Relaxed crystal structures

SrZr(BO3)2 (R-3), relaxed in r2SCAN:
{"group": "R-3", "cell": {"a": 5.048, "c": 16.648}, "sites": [["Sr", "3a", 0, 0, 0], ["Zr", "3b", 0, 0, 0.5], ["B", "6c", 0, 0, 0.2402], ["O", "18f", 0.2396, -0.0561, 0.2413]]}

SrZr(BO3)2 (R-3c), relaxed in r2SCAN:
{"group": "R-3c", "cell": {"a": 5.032, "c": 33.642}, "sites": [["Sr", "6a", 0, 0, 0.25], ["Zr", "6b", 0, 0, 0], ["B", "12c", 0, 0, 0.1303], ["O", "36f", 0.2418, -0.0541, 0.1296]]}

SrZr(BO3)2 (P-31c), relaxed in r2SCAN:
{"group": "P-31c", "cell": {"a": 5.043, "c": 11.174}, "sites": [["Sr", "2c", "1/3", "2/3", 0.25], ["Zr", "2b", 0, 0, 0], ["B", "4f", "2/3", "1/3", 0.1082], ["O", "12i", -0.0916, 0.2801, 0.1108]]}

SrZr(BO3)2 (P63/m), relaxed in r2SCAN:
{"group": "P6_3/m", "cell": {"a": 5.027, "c": 11.278}, "sites": [["Sr", "2c", "1/3", "2/3", 0.25], ["Zr", "2b", 0, 0, 0], ["B", "4f", "2/3", "1/3", 0.1074], ["O", "12i", -0.0896, 0.2819, 0.1101]]}

BaSr5Zr6(BO3)12 (C2), relaxed in r2SCAN:
{"group": "C2", "cell": {"a": 8.754, "b": 15.162, "c": 11.629, "beta": 104.54}, "sites": [["Ba", "2a", 0, -0.0001, 0], ["Sr", "2a", 0, 0.3333, 0], ["Sr", "2a", 0, 0.6664, 0], ["Sr", "2b", 0, 0.1659, 0.5], ["Sr", "2b", 0, 0.5016, 0.5], ["Sr", "2b", 0, 0.8323, 0.5], ["Zr", "4c", 0.2495, -0.0006, 0.7474], ["Zr", "4c", 0.2481, 0.3333, 0.7474], ["Zr", "4c", 0.25, 0.6671, 0.7482], ["B", "4c", 0.8798, -0.0001, 0.6399], ["B", "4c", 0.8801, 0.3333, 0.64], ["B", "4c", 0.8793, 0.6667, 0.6384], ["B", "4c", 0.6153, -0.0002, 0.8566], ["B", "4c", 0.6206, 0.3316, 0.8566], ["B", "4c", 0.6207, 0.6683, 0.8565], ["O", "4c", 0.8526, 0.0892, 0.6388], ["O", "4c", 0.8542, 0.4227, 0.638], ["O", "4c", 0.8476, 0.7555, 0.6359], ["O", "4c", 0.0265, 0.9687, 0.6378], ["O", "4c", 0.0261, 0.3011, 0.6381], ["O", "4c", 0.0276, 0.6378, 0.6369], ["O", "4c", 0.7585, 0.9419, 0.6381], ["O", "4c", 0.7582, 0.276, 0.6391], ["O", "4c", 0.7609, 0.6067, 0.636], ["O", "4c", 0.6483, 0.9112, 0.8597], ["O", "4c", 0.6526, 0.2429, 0.8622], ["O", "4c", 0.6523, 0.5798, 0.8548], ["O", "4c", 0.4688, 0.0291, 0.8615], ["O", "4c", 0.4712, 0.3597, 0.8547], ["O", "4c", 0.473, 0.6967, 0.8601], ["O", "4c", 0.7313, 0.0603, 0.8554], ["O", "4c", 0.7387, 0.3919, 0.8597], ["O", "4c", 0.7404, 0.7276, 0.8612]]}

BeZrSiO5 (P21/c), relaxed in r2SCAN:
{"group": "P2_1/c", "cell": {"a": 4.631, "b": 7.212, "c": 9.689, "beta": 88.45}, "sites": [["Zr", "4e", 0.0004, 0.1028, 0.3219], ["Si", "4e", 0.4783, 0.2798, 0.0703], ["Be", "4e", 0.535, 0.4123, 0.3239], ["O", "4e", 0.217, 0.4117, 0.0211], ["O", "4e", 0.6614, 0.2646, 0.4286], ["O", "4e", 0.7136, 0.3516, 0.1812], ["O", "4e", 0.3217, 0.108, 0.1506], ["O", "4e", 0.1983, 0.4132, 0.3004]]}
